Relaxed crystal structures

ScS2 (C2/m), relaxed in r2SCAN:
{"group": "C2/m", "cell": {"a": 8.566, "b": 3.969, "c": 6.969, "beta": 95.25}, "sites": [["Sc", "4i", 0.1801, 0, 0.2192], ["S", "4i", 0.1326, 0, 0.8501], ["S", "4i", 0.3889, 0, 0.5439]]}

ScSe2 (C2/m), relaxed in r2SCAN:
{"group": "C2/m", "cell": {"a": 9.172, "b": 4.152, "c": 7.323, "beta": 95.04}, "sites": [["Sc", "4i", 0.1823, 0, 0.217], ["Se", "4i", 0.1298, 0, 0.8502], ["Se", "4i", 0.3815, 0, 0.5478]]}

YTe2 (C2/m), relaxed in r2SCAN:
{"group": "C2/m", "cell": {"a": 10.424, "b": 4.718, "c": 8.283, "beta": 95.49}, "sites": [["Y", "4i", 0.1825, 0, 0.2169], ["Te", "4i", 0.1274, 0, 0.8458], ["Te", "4i", 0.3779, 0, 0.5484]]}

YSe2 (C2/m), relaxed in r2SCAN:
{"group": "C2/m", "cell": {"a": 9.393, "b": 4.45, "c": 7.671, "beta": 95.45}, "sites": [["Y", "4i", 0.1786, 0, 0.2187], ["Se", "4i", 0.1335, 0, 0.8457], ["Se", "4i", 0.3844, 0, 0.5472]]}

LaTe2 (C2/m), relaxed in r2SCAN:
{"group": "C2/m", "cell": {"a": 10.595, "b": 5.035, "c": 8.6, "beta": 96.19}, "sites": [["La", "4i", 0.1787, 0, 0.2169], ["Te", "4i", 0.1328, 0, 0.8408], ["Te", "4i", 0.3809, 0, 0.55]]}
